Relaxed structures: P63/mmc Ho(10-10) on C2/c Y2SiO5(20-1)

6 cells of Ho(10-10) on 2 of Y2SiO5(20-1), with [1-21-3] along [010]; the film is strained by +4.6% and −4.2% in the plane and −0.4% along its normal. The learned potential PET-MAD placed the film on the substrate, for up to three pairs of terminations. DFT then relaxed up to 6 Å on each side of the interface, with the rest of the substrate held and the rest of the film rigid, and the same atoms of each slab alone.

The interface (Ho48O120Si24Y48), relaxed in r2SCAN+rVV10:
240
Lattice="6.704 0 0 0 17.875 0 0 0 46.08" pbc="T T F"
O 3.131 0.918 6.826
O 6.483 9.856 6.826
O 0.349 5.807 7.377
O 3.701 14.744 7.377
Y 4.958 5.235 7.764
O 4.934 7.508 7.782
Y 1.606 14.172 7.764
O 1.582 16.445 7.782
O 3.585 3.387 7.859
O 0.233 12.325 7.859
Si 2.755 1.951 7.978
Y 0.362 7.988 7.953
Si 6.107 10.889 7.978
Y 3.714 16.925 7.953
O 2.525 8.719 8.201
O 5.877 17.656 8.201
O 1.224 2.347 8.45
O 4.576 11.284 8.45
Y 5.622 1.935 8.845
O 3.182 6.132 8.796
Si 3.66 7.705 8.773
Y 2.27 10.873 8.845
O 6.534 15.07 8.796
Si 0.308 16.643 8.773
Y 1.448 4.76 8.932
Y 4.8 13.697 8.932
O 3.427 1.187 9.309
O 5.942 4.146 9.314
O 0.075 10.125 9.309
O 2.59 13.084 9.314
O 0.807 6.858 9.93
O 4.159 15.795 9.93
O 4.192 8.215 10.216
O 0.84 17.152 10.216
O 6.092 1.834 10.879
O 2.74 10.772 10.879
Y 1.714 1.258 11.023
Y 5.066 10.195 11.023
O 1.453 3.858 11.203
O 4.805 12.796 11.203
Y 5.89 4.036 11.549
Si 0.591 7.222 11.483
Y 2.538 12.974 11.549
Si 3.943 16.159 11.483
O 3.839 4.965 11.65
O 0.487 13.903 11.65
O 6.633 8.68 11.759
O 3.281 17.618 11.759
O 3.361 2.421 12.106
O 6.266 6.15 12.136
O 0.009 11.358 12.106
O 2.914 15.087 12.136
Si 2.741 3.924 12.24
Y 4.201 7.116 12.225
Si 6.093 12.862 12.24
Y 0.849 16.053 12.225
O 1.938 7.293 12.435
O 5.29 16.231 12.435
Y 5.062 0.92 12.627
Y 1.71 9.857 12.627
O 0.649 0.375 12.835
O 4.001 9.313 12.835
O 5.722 2.968 13.5
O 2.37 11.906 13.5
O 2.37 4.363 13.747
O 5.722 13.301 13.747
O 4.001 6.956 14.412
O 0.649 15.894 14.412
Y 1.71 6.412 14.62
Y 5.062 15.349 14.62
O 5.29 0.038 14.812
O 1.938 8.976 14.812
Y 0.849 0.216 15.022
Si 6.093 3.407 15.008
Y 4.201 9.153 15.022
Si 2.741 12.345 15.008
O 2.914 1.182 15.111
O 0.009 4.911 15.141
O 6.266 10.119 15.111
O 3.361 13.848 15.141
O 6.695 7.564 15.645
O 3.344 16.502 15.645
O 0.438 2.356 15.676
O 3.79 11.293 15.676
Si 3.963 0.131 15.779
Y 2.503 3.322 15.764
Si 0.611 9.068 15.779
Y 5.855 12.259 15.764
O 4.766 3.5 15.974
O 1.414 12.437 15.974
Y 4.994 6.064 16.166
Y 1.642 15.001 16.166
O 2.703 5.519 16.374
O 6.055 14.457 16.374
O 4.334 8.112 17.039
O 0.982 17.049 17.039
O 4.334 0.57 17.287
O 0.982 9.507 17.287
O 2.703 3.162 17.951
O 6.055 12.1 17.951
Y 4.994 2.618 18.16
Y 1.642 11.555 18.16
O 4.766 5.182 18.352
O 1.414 14.119 18.352
Si 3.963 8.551 18.547
Si 0.611 17.488 18.547
Y 2.503 5.36 18.562
O 0.438 6.325 18.65
Y 5.855 14.297 18.562
O 3.79 15.263 18.65
O 6.695 1.117 18.68
O 3.344 10.054 18.68
O 0.009 3.771 19.185
O 2.914 7.5 19.215
O 3.361 12.708 19.185
O 6.266 16.437 19.215
Si 6.093 5.274 19.318
Y 0.849 8.466 19.303
Si 2.741 14.212 19.318
Y 4.201 17.403 19.303
O 5.29 8.643 19.513
O 1.938 17.581 19.513
Y 1.71 2.27 19.705
Y 5.062 11.207 19.705
O 4.001 1.725 19.914
O 0.649 10.663 19.914
O 2.37 4.318 20.578
O 5.722 13.255 20.578
O 5.722 5.713 20.826
O 2.37 14.651 20.826
O 0.649 8.306 21.491
O 4.001 17.244 21.491
Y 5.062 7.761 21.699
Y 1.71 16.699 21.699
O 1.938 1.388 21.891
O 5.29 10.326 21.891
Y 4.198 1.575 22.097
Si 2.751 4.789 22.071
Y 0.849 10.493 22.097
O 2.908 11.484 22.07
Si 6.095 13.681 22.094
O 6.272 2.531 22.206
O 3.357 6.293 22.197
O 0.001 15.19 22.228
O 3.293 8.958 22.744
O 0.464 12.638 22.732
O 0.016 17.843 22.703
O 3.772 3.736 22.793
Si 3.936 10.459 22.8
Y 2.516 13.611 22.828
Si 0.618 1.471 22.863
Y 5.88 4.663 22.864
O 1.426 4.903 23.034
O 4.773 13.758 23.066
Y 4.998 16.356 23.236
Y 1.609 7.405 23.267
O 6.035 6.835 23.469
O 2.703 15.809 23.459
O 4.502 0.584 24.093
O 0.684 9.348 24.074
O 4.225 10.967 24.299
O 1.032 1.923 24.361
O 6.204 4.507 25.05
O 2.647 13.478 25.036
Y 1.829 3.956 25.161
Y 4.887 12.939 25.315
O 4.741 15.387 25.38
Si 4.086 0.947 25.61
O 1.425 6.46 25.552
Si 0.437 9.886 25.575
Y 5.788 6.664 25.657
O 3.73 7.686 25.685
O 6.503 11.387 25.652
Y 2.425 15.623 25.654
O 0.358 16.659 25.657
O 3.504 2.461 25.798
O 2.954 17.755 26.053
O 3.601 5.166 26.172
Y 3.984 9.832 26.207
O 1.854 10.078 26.312
Si 6.03 15.609 26.339
Y 0.964 0.85 26.37
Si 2.806 6.581 26.43
O 6.143 8.872 26.408
O 0.127 14.18 26.375
O 5.398 0.99 26.621
Y 1.589 12.378 26.668
Y 5.369 3.476 26.767
O 3.809 11.919 26.95
O 0.988 3.064 26.99
O 5.572 15.95 27.857
O 2.529 6.839 28.023
Ho 2.417 2.809 28.766
Ho 5.916 8.919 28.834
Ho 5.285 0.069 28.857
Ho 0.748 5.861 29.009
Ho 0.523 14.779 29.021
Ho 3.881 11.898 29.1
Ho 4.205 5.822 29.588
Ho 2.453 8.764 29.72
Ho 3.971 15.046 29.766
Ho 1.843 17.776 30.064
Ho 6.17 2.963 30.2
Ho 0.345 11.694 30.213
Ho 6.61 7.437 31.833
Ho 2.015 4.408 31.865
Ho 4.075 1.442 31.973
Ho 4.373 10.29 32.024
Ho 6.299 16.355 31.96
Ho 2.227 13.405 32.079
Ho 5.5 13.312 32.849
Ho 3.216 7.322 32.871
Ho 0.78 1.473 32.954
Ho 5.381 4.485 32.957
Ho 1.067 10.317 33.002
Ho 3.038 16.384 32.974
Ho 3.159 2.925 35.064
Ho 0.925 5.904 35.064
Ho 5.394 8.883 35.064
Ho 3.159 11.862 35.064
Ho 0.925 14.842 35.064
Ho 5.394 17.821 35.064
Ho 6.508 2.925 36.102
Ho 4.273 5.905 36.102
Ho 2.039 8.884 36.102
Ho 6.508 11.863 36.102
Ho 4.273 14.842 36.102
Ho 2.039 17.821 36.102
Ho 4.274 1.438 38.1
Ho 2.04 4.417 38.1
Ho 6.509 7.397 38.1
Ho 4.274 10.376 38.1
Ho 2.04 13.355 38.1
Ho 6.509 16.334 38.1
Ho 0.922 1.436 39.194
Ho 5.391 4.415 39.194
Ho 3.156 7.394 39.194
Ho 0.922 10.373 39.194
Ho 5.391 13.353 39.194
Ho 3.156 16.332 39.194

The strained slab of P63/mmc Ho(10-10) alone (Ho48), relaxed in r2SCAN+rVV10:
48
Lattice="6.704 0 0 0 17.875 0 0 0 24" pbc="T T F"
Ho 3.313 2.708 6.943
Ho 1.079 5.688 6.943
Ho 5.547 8.666 6.943
Ho 3.312 11.646 6.943
Ho 1.079 14.625 6.943
Ho 5.547 17.604 6.944
Ho 6.664 2.709 8.025
Ho 4.43 5.688 8.026
Ho 2.195 8.667 8.026
Ho 6.664 11.647 8.026
Ho 4.43 14.625 8.026
Ho 2.195 17.605 8.026
Ho 4.43 1.219 9.916
Ho 2.196 4.197 9.916
Ho 6.665 7.177 9.916
Ho 4.43 10.156 9.916
Ho 2.196 13.135 9.917
Ho 6.665 16.114 9.916
Ho 1.077 1.219 10.955
Ho 5.548 4.198 10.955
Ho 3.312 7.177 10.955
Ho 1.078 10.156 10.955
Ho 5.547 13.136 10.955
Ho 3.313 16.115 10.955
Ho 3.313 2.707 13.099
Ho 1.079 5.686 13.099
Ho 5.548 8.666 13.099
Ho 3.313 11.645 13.099
Ho 1.079 14.624 13.099
Ho 5.548 17.603 13.099
Ho 6.662 2.708 14.137
Ho 4.428 5.687 14.137
Ho 2.193 8.666 14.137
Ho 6.662 11.645 14.137
Ho 4.428 14.625 14.137
Ho 2.193 17.604 14.137
Ho 4.428 1.221 16.136
Ho 2.194 4.2 16.136
Ho 6.663 7.179 16.136
Ho 4.428 10.158 16.136
Ho 2.194 13.137 16.136
Ho 6.663 16.116 16.136
Ho 1.076 1.218 17.23
Ho 5.545 4.197 17.23
Ho 3.311 7.177 17.23
Ho 1.076 10.156 17.23
Ho 5.545 13.135 17.23
Ho 3.311 16.114 17.23
